Relaxed surfaces of AlP (F-43m)

Miller indices refer to the conventional cell with roughly a = 5.5 Å. A slab's termination, or an adsorbate's site, needn't be the most stable one. Unless it was free, the lattice is the bulk crystal's, which may come from another functional.

A (110) slab (8 Al and 8 P atoms), relaxed in r2SCAN:
16
Lattice="3.8746 0 0 0 5.4795 0 0 0 27.481" pbc="T T F"
P 1.937 1.433 6.794
Al 0 0.325 7.401
Al 1.937 2.661 8.811
P 0 4.033 8.916
P 1.937 1.323 10.809
Al 0 5.421 10.863
Al 1.937 2.676 12.755
P 0 4.046 12.787
P 1.937 1.306 14.694
Al 0 5.415 14.726
Al 1.937 2.681 16.618
P 0 4.063 16.672
P 1.937 1.293 18.565
Al 0 5.401 18.67
Al 1.937 3.065 20.08
P 0 4.173 20.687
